Relaxed structures: Mn3Fe8Si5

The amount of Ge in Mn3Fe8Si5 was varied, by putting it in place of one Si atom (site 3 of 3) in cells of 32 and 16 atoms. In each cell the atoms and the lattice relaxed.

Ge substituting for Si (site 3 of 3) in Mn3Fe8Si5 (Pm-3m), 10% Ge, spin-polarized, relaxed in PBEsol:
{"group": "I4/mmm", "cell": {"a": 7.785, "c": 11.092}, "sites": [["Fe", "16n", 0, 0.2464, 0.3735], ["Fe", "16n", 0, 0.2491, 0.1292], ["Ge", "2a", 0, 0, 0], ["Mn", "4d", 0, 0.5, 0.25], ["Mn", "8h", 0.2498, 0.2498, 0.5], ["Si", "2b", 0, 0, 0.5], ["Si", "4c", 0, 0.5, 0], ["Si", "4e", 0, 0, 0.2518], ["Si", "8f", 0.25, 0.25, 0.25]]}

Ge substituting for Si (site 3 of 3) in Mn3Fe8Si5 (Pm-3m), 10% Ge, spin-polarized, relaxed in r2SCAN:
{"group": "I4/mmm", "cell": {"a": 7.823, "c": 11.123}, "sites": [["Fe", "16n", 0, 0.245, 0.3727], ["Fe", "16n", 0, 0.2475, 0.1301], ["Ge", "2a", 0, 0, 0], ["Mn", "4d", 0, 0.5, 0.25], ["Mn", "8h", 0.2499, 0.2499, 0], ["Si", "2b", 0, 0, 0.5], ["Si", "4c", 0, 0.5, 0], ["Si", "4e", 0, 0, 0.2521], ["Si", "8f", 0.25, 0.25, 0.25]]}

Ge substituting for Si (site 3 of 3) in Mn3Fe8Si5 (Pm-3m), 20% Ge, spin-polarized, relaxed in PBEsol:
{"group": "P4/mmm", "cell": {"a": 5.504, "c": 5.585}, "sites": [["Fe", "8r", 0.2491, 0.2491, 0.2426], ["Ge", "1b", 0, 0, 0.5], ["Mn", "1c", 0.5, 0.5, 0], ["Mn", "2e", 0, 0.5, 0.5], ["Si", "1a", 0, 0, 0], ["Si", "1d", 0.5, 0.5, 0.5], ["Si", "2f", 0, 0.5, 0]]}

Ge substituting for Si (site 3 of 3) in Mn3Fe8Si5 (Pm-3m), 20% Ge, spin-polarized, relaxed in r2SCAN:
{"group": "P4/mmm", "cell": {"a": 5.536, "c": 5.592}, "sites": [["Fe", "8r", 0.2475, 0.2475, 0.2409], ["Ge", "1b", 0, 0, 0.5], ["Mn", "1c", 0.5, 0.5, 0], ["Mn", "2e", 0, 0.5, 0.5], ["Si", "1a", 0, 0, 0], ["Si", "1d", 0.5, 0.5, 0.5], ["Si", "2f", 0, 0.5, 0]]}
